Relaxed point defects in InN (P63mc)

Each is one defect in a periodic cell, named by the atoms that it adds and removes. Nearby atoms may have rearranged, and its site needn't be the most stable one. Unless it was free, the lattice is the bulk crystal's, which may come from another functional.

N in place of one In atom (In35N37, charge -1, atomic moments summing to 0.7 μB), loosely relaxed in r2SCAN:
72
Lattice="10.6425 0 0 5.3212 9.2166 0 0 0 11.4445" pbc="T T T"
In 7.073 2.114 0.086
In 14.235 8.161 0.086
N 10.195 1.826 0.347
N 10.308 1.823 1.694
N 3.499 2.05 2.137
N 8.815 5.084 2.148
N 12.387 5.065 2.139
N 7.042 8.156 2.15
N 6.988 2.041 2.228
N 5.304 5.106 2.166
N 14.13 8.09 2.23
N 10.604 8.169 2.159
In 1.721 1.002 2.691
In 10.595 4.045 2.707
In 3.527 4.084 2.845
In 8.831 7.141 2.839
In 8.693 0.913 2.874
In 5.228 0.989 2.88
In 7.058 4.086 2.899
In 5.296 7.135 2.898
In 12.339 7.096 2.878
N 1.726 1.032 4.891
N 10.626 4.048 4.903
N 5.309 1.014 5.048
N 8.847 1.008 5.019
N 3.54 4.091 5.01
N 8.855 7.159 5.005
N 12.401 7.16 5.047
N 7.078 4.075 5.062
N 5.295 7.163 5.061
In 3.51 2.039 5.686
In 10.631 2.039 5.709
In 5.305 5.11 5.738
In 8.878 5.102 5.691
In 12.389 5.092 5.689
In 7.084 8.21 5.687
In 10.622 8.179 5.734
In 7.091 2.031 5.772
In 14.172 8.195 5.774
N 3.588 2.062 7.846
N 8.888 5.126 7.847
N 12.449 5.15 7.848
N 7.11 8.209 7.844
N 10.705 2.083 7.866
N 5.342 5.134 7.899
N 10.658 8.201 7.896
N 7.178 2.03 7.965
N 14.215 8.274 7.968
In 1.819 1.036 8.632
In 5.346 1.033 8.587
In 3.558 4.103 8.562
In 7.125 4.11 8.574
In 10.676 4.128 8.626
In 5.348 7.191 8.576
In 8.873 7.171 8.576
In 12.437 7.186 8.593
In 9.005 1.105 8.718
N 1.97 0.938 10.702
N 3.587 4.118 10.731
N 7.109 4.1 10.747
N 10.665 4.32 10.693
N 5.331 7.185 10.748
N 8.874 7.171 10.737
N 5.417 1.036 10.755
N 12.475 7.243 10.76
N 9.138 1.205 11.194
In 3.559 2.057 11.392
In 5.341 5.138 11.434
In 8.898 5.126 11.407
In 12.43 5.125 11.396
In 7.117 8.218 11.407
In 10.643 8.191 11.418

In in place of one N atom (In37N35, charge +2), loosely relaxed in r2SCAN:
72
Lattice="10.6425 0 0 5.3212 9.2166 0 0 0 11.4445" pbc="T T T"
In 3.574 2.067 -0.001
In 7.136 2.071 0.021
In 5.327 5.115 0.006
In 12.42 5.138 0.037
In 8.867 5.154 0.031
In 10.637 8.218 0.015
In 10.472 0.864 1.34
N 3.553 2.082 2.177
N 7.019 2.102 2.189
N 8.866 5.092 2.191
N 12.356 5.096 2.207
N 5.287 5.159 2.165
N 7.114 8.188 2.189
N 10.65 8.206 2.173
N 14.226 8.35 2.188
In 5.293 1.019 2.876
In 10.579 3.986 2.914
In 3.536 4.13 2.867
In 7.052 4.15 2.874
In 8.916 7.129 2.864
In 5.322 7.163 2.906
In 12.394 7.171 2.863
In 2.023 0.947 3.065
In 8.517 1.082 3.243
N 5.341 1.04 5.039
N 3.566 4.119 5.018
N 7.08 4.109 5.035
N 8.898 7.195 5.017
N 12.436 7.213 5.013
N 10.646 4.099 5.107
N 5.319 7.176 5.054
N 1.787 1.037 5.166
N 8.849 1.041 5.304
In 3.608 2.108 5.748
In 8.84 5.152 5.676
In 12.449 5.158 5.661
In 7.113 8.143 5.729
In 10.658 8.213 5.736
In 7.025 2.123 5.844
In 10.661 2.087 5.844
In 5.321 5.133 5.752
In 14.203 8.145 5.802
N 8.797 5.173 7.835
N 12.48 5.173 7.823
N 3.611 2.083 7.892
N 5.322 5.116 7.914
N 7.093 8.146 7.876
N 10.648 8.212 7.907
N 7.086 2.075 7.986
N 14.203 8.168 7.961
N 10.671 2.093 8.102
In 1.915 0.949 8.449
In 10.637 4.324 8.384
In 8.811 0.98 8.535
In 5.328 1.024 8.642
In 3.545 4.118 8.6
In 7.091 4.13 8.632
In 5.339 7.144 8.609
In 8.877 7.182 8.59
In 12.403 7.174 8.596
In 10.777 2.263 10.465
N 10.642 4.319 10.591
N 1.854 1.012 10.66
N 5.363 1.046 10.8
N 8.976 1.042 10.84
N 3.534 4.111 10.771
N 7.115 4.11 10.792
N 5.339 7.168 10.776
N 8.881 7.19 10.755
N 12.391 7.175 10.766
In 14.157 8.106 11.379
In 7.13 8.182 11.429

In in place of one N atom (In37N35, charge +4), loosely relaxed in r2SCAN:
72
Lattice="10.6425 0 0 5.3212 9.2166 0 0 0 11.4445" pbc="T T T"
In 5.349 5.148 0.008
In 7.09 8.219 0.023
In 10.649 8.172 0.01
In 11.742 2.218 1.424
N 3.368 2.039 2.147
N 7.095 2.059 2.157
N 5.301 5.106 2.169
N 8.848 5.084 2.159
N 12.4 5.057 2.164
N 7.115 8.154 2.2
N 10.635 8.182 2.172
N 14.21 8.186 2.166
In 5.337 1.006 2.824
In 8.762 0.954 2.91
In 3.566 4.109 2.92
In 7.063 4.112 2.873
In 5.33 7.138 2.88
In 8.901 7.098 2.861
In 12.409 7.166 2.852
In 10.582 4.305 3.051
In 2.223 0.604 3.378
N 5.263 1.038 4.979
N 7.086 4.129 5.019
N 5.339 7.172 5.032
N 8.848 7.204 5.029
N 12.396 7.178 4.998
N 8.88 1.041 5.05
N 3.55 4.104 5.061
N 10.632 4.106 5.154
N 1.798 1.005 5.358
In 7.046 2.087 5.65
In 5.321 5.137 5.747
In 12.451 5.162 5.74
In 10.635 8.208 5.716
In 14.191 8.153 5.671
In 10.614 2.062 5.83
In 8.817 5.162 5.754
In 3.615 2.122 5.861
In 7.074 8.083 5.893
N 7.004 2.085 7.803
N 14.18 8.113 7.822
N 5.319 5.14 7.905
N 12.445 5.141 7.887
N 8.817 5.163 7.906
N 10.627 8.19 7.886
N 3.559 2.084 8.01
N 7.081 8.177 8.027
N 10.577 2.053 8.096
In 8.656 0.91 8.38
In 1.826 1.008 8.519
In 10.634 4.256 8.477
In 5.325 1.001 8.593
In 7.069 4.099 8.58
In 3.561 4.151 8.616
In 5.287 7.16 8.638
In 12.397 7.175 8.581
In 8.878 7.18 8.651
In 10.375 2.051 10.444
N 8.672 0.916 10.585
N 7.101 4.096 10.748
N 10.646 4.123 10.729
N 5.338 0.99 10.763
N 3.567 4.133 10.782
N 5.328 7.201 10.797
N 8.855 7.188 10.81
N 12.407 7.158 10.752
N 1.685 1.148 10.914
In 3.656 2.088 11.327
In 7.077 2.068 11.426
In 8.858 5.124 11.438
In 12.431 5.144 11.417
In 14.176 8.172 11.436

In in place of one N atom (In37N35, charge -2), loosely relaxed in r2SCAN:
72
Lattice="10.6425 0 0 5.3212 9.2166 0 0 0 11.4445" pbc="T T T"
In 5.335 5.127 0.049
In 8.912 5.104 0.047
In 12.382 5.106 0.032
In 10.634 8.194 0.024
In 14.184 8.245 0.042
In 3.498 2.038 0.055
In 7.126 2.02 0.051
In 7.078 8.255 0.058
In 10.615 2.021 1.793
N 3.606 2.044 2.221
N 7.043 2.019 2.226
N 5.37 5.119 2.203
N 8.903 5.131 2.223
N 12.498 5.192 2.196
N 14.142 8.081 2.203
N 7.113 8.2 2.228
N 10.621 8.184 2.191
In 5.312 0.996 2.886
In 3.584 4.099 2.858
In 7.135 4.071 2.857
In 5.328 7.173 2.865
In 8.857 7.164 2.871
In 12.378 7.175 2.882
In 8.71 0.856 3.045
In 10.747 4.287 3.04
In 1.932 0.977 3.132
N 3.583 4.101 5.036
N 7.093 4.098 5.026
N 5.333 7.143 5.043
N 8.887 7.181 5.043
N 12.394 7.176 5.048
N 5.32 0.998 5.055
N 8.827 0.984 5.237
N 10.658 4.137 5.219
N 1.84 0.991 5.298
In 7.046 2.078 5.737
In 12.496 5.149 5.746
In 8.823 5.15 5.726
In 10.645 2.036 5.758
In 3.621 2.089 5.794
In 5.343 5.115 5.77
In 7.101 8.117 5.786
In 14.198 8.111 5.754
In 10.642 8.189 5.79
N 3.598 2.085 7.935
N 7.018 2.089 7.877
N 5.328 5.118 7.942
N 8.791 5.163 7.868
N 12.497 5.154 7.882
N 7.087 8.13 7.93
N 14.19 8.103 7.892
N 10.627 2.055 8.028
N 10.638 8.191 7.958
In 8.747 0.953 8.396
In 10.641 4.234 8.376
In 1.854 0.974 8.467
In 5.32 1.025 8.67
In 3.562 4.105 8.663
In 7.094 4.093 8.652
In 5.316 7.154 8.663
In 8.86 7.16 8.671
In 12.413 7.16 8.662
N 8.719 0.948 10.524
N 10.64 4.296 10.503
N 1.82 1.005 10.626
In 10.562 2.124 10.664
N 5.3 1.037 10.822
N 3.547 4.1 10.822
N 7.11 4.086 10.814
N 5.315 7.184 10.821
N 8.838 7.177 10.824
N 12.417 7.172 10.81

In in place of one N atom (In37N35, charge +3, atomic moments summing to 0.6 μB), loosely relaxed in r2SCAN:
72
Lattice="10.6425 0 0 5.3212 9.2166 0 0 0 11.4445" pbc="T T T"
In 3.561 2.062 0.004
In 7.14 2.059 0.023
In 5.332 5.097 0.005
In 12.433 5.141 0.012
In 8.866 5.155 0.019
In 10.638 8.219 0.015
In 10.443 0.878 1.348
N 3.549 2.08 2.178
N 7.043 2.084 2.193
N 5.308 5.148 2.165
N 8.865 5.11 2.182
N 12.4 5.114 2.182
N 7.069 8.227 2.171
N 10.646 8.211 2.174
N 14.247 8.328 2.159
In 5.287 1.027 2.88
In 3.558 4.124 2.871
In 7.065 4.135 2.88
In 10.62 4.114 2.912
In 5.322 7.146 2.916
In 8.891 7.162 2.855
In 12.396 7.175 2.851
In 2.019 0.962 3.079
In 8.46 0.985 3.261
N 5.343 1.045 5.042
N 3.571 4.11 5.021
N 7.086 4.102 5.037
N 8.885 7.205 5.006
N 12.44 7.219 5.002
N 10.648 4.101 5.084
N 5.324 7.171 5.059
N 1.784 1.042 5.174
N 8.853 1.037 5.3
In 8.837 5.161 5.67
In 12.461 5.162 5.657
In 7.106 8.151 5.741
In 10.654 8.215 5.727
In 3.606 2.102 5.767
In 10.661 2.09 5.842
In 5.327 5.125 5.755
In 14.209 8.137 5.812
In 7.029 2.122 5.857
N 8.796 5.176 7.827
N 12.483 5.175 7.814
N 3.598 2.07 7.914
N 5.325 5.104 7.915
N 7.089 8.15 7.889
N 10.644 8.211 7.896
N 7.091 2.067 8
N 14.207 8.164 7.966
N 10.667 2.101 8.102
In 10.637 4.338 8.376
In 1.9 0.947 8.476
In 8.819 0.975 8.539
In 5.327 1.019 8.646
In 3.545 4.114 8.598
In 7.097 4.126 8.632
In 5.34 7.131 8.607
In 8.879 7.184 8.586
In 12.398 7.177 8.585
In 10.759 2.291 10.453
N 10.645 4.339 10.586
N 1.8 1.014 10.719
N 5.356 1.048 10.806
N 3.538 4.101 10.766
N 7.124 4.096 10.793
N 5.342 7.15 10.776
N 8.885 7.191 10.753
N 12.385 7.177 10.754
N 9.002 1.035 10.872
In 14.159 8.087 11.354
In 7.129 8.161 11.415

In in place of one N atom (In37N35, charge -1, atomic moments summing to 0.7 μB), loosely relaxed in r2SCAN:
72
Lattice="10.6425 0 0 5.3212 9.2166 0 0 0 11.4445" pbc="T T T"
In 3.508 2.032 0.046
In 7.133 2.03 0.037
In 5.326 5.125 0.044
In 8.905 5.114 0.03
In 12.383 5.112 0.022
In 7.086 8.248 0.047
In 10.64 8.197 0.021
In 14.196 8.246 0.028
In 10.625 2.013 1.788
N 3.572 2.025 2.225
N 7.063 2.026 2.222
N 5.325 5.107 2.199
N 8.855 5.157 2.201
N 12.439 5.152 2.202
N 7.119 8.149 2.212
N 14.165 8.133 2.204
N 10.642 8.188 2.189
In 5.313 1 2.882
In 3.552 4.083 2.864
In 7.106 4.09 2.858
In 5.33 7.156 2.869
In 8.876 7.172 2.873
In 12.396 7.167 2.87
In 10.644 4.309 3.046
In 1.921 0.898 3.121
In 8.672 0.869 3.113
N 5.331 1.003 5.048
N 3.574 4.097 5.033
N 7.087 4.1 5.026
N 5.331 7.143 5.042
N 8.896 7.182 5.043
N 12.406 7.18 5.035
N 10.652 4.136 5.21
N 1.839 0.987 5.281
N 8.831 0.991 5.262
In 8.814 5.153 5.735
In 12.49 5.152 5.739
In 10.657 2.04 5.772
In 3.621 2.084 5.784
In 7.041 2.089 5.762
In 5.332 5.114 5.77
In 7.103 8.11 5.785
In 14.203 8.106 5.775
In 10.652 8.191 5.787
N 3.607 2.083 7.924
N 7.03 2.087 7.898
N 5.324 5.116 7.94
N 8.791 5.163 7.872
N 12.496 5.159 7.876
N 7.09 8.124 7.924
N 14.195 8.116 7.91
N 10.64 2.059 8.038
N 10.646 8.193 7.954
In 8.762 0.961 8.422
In 10.642 4.244 8.377
In 1.871 0.965 8.456
In 5.323 1.025 8.67
In 3.557 4.102 8.657
In 7.09 4.1 8.653
In 5.321 7.15 8.661
In 8.868 7.165 8.665
In 12.417 7.162 8.663
N 10.642 4.301 10.507
N 1.848 0.992 10.608
N 8.761 0.972 10.565
In 10.616 2.134 10.655
N 5.315 1.04 10.826
N 3.54 4.094 10.82
N 7.104 4.093 10.815
N 5.32 7.18 10.82
N 8.851 7.183 10.816
N 12.428 7.179 10.816
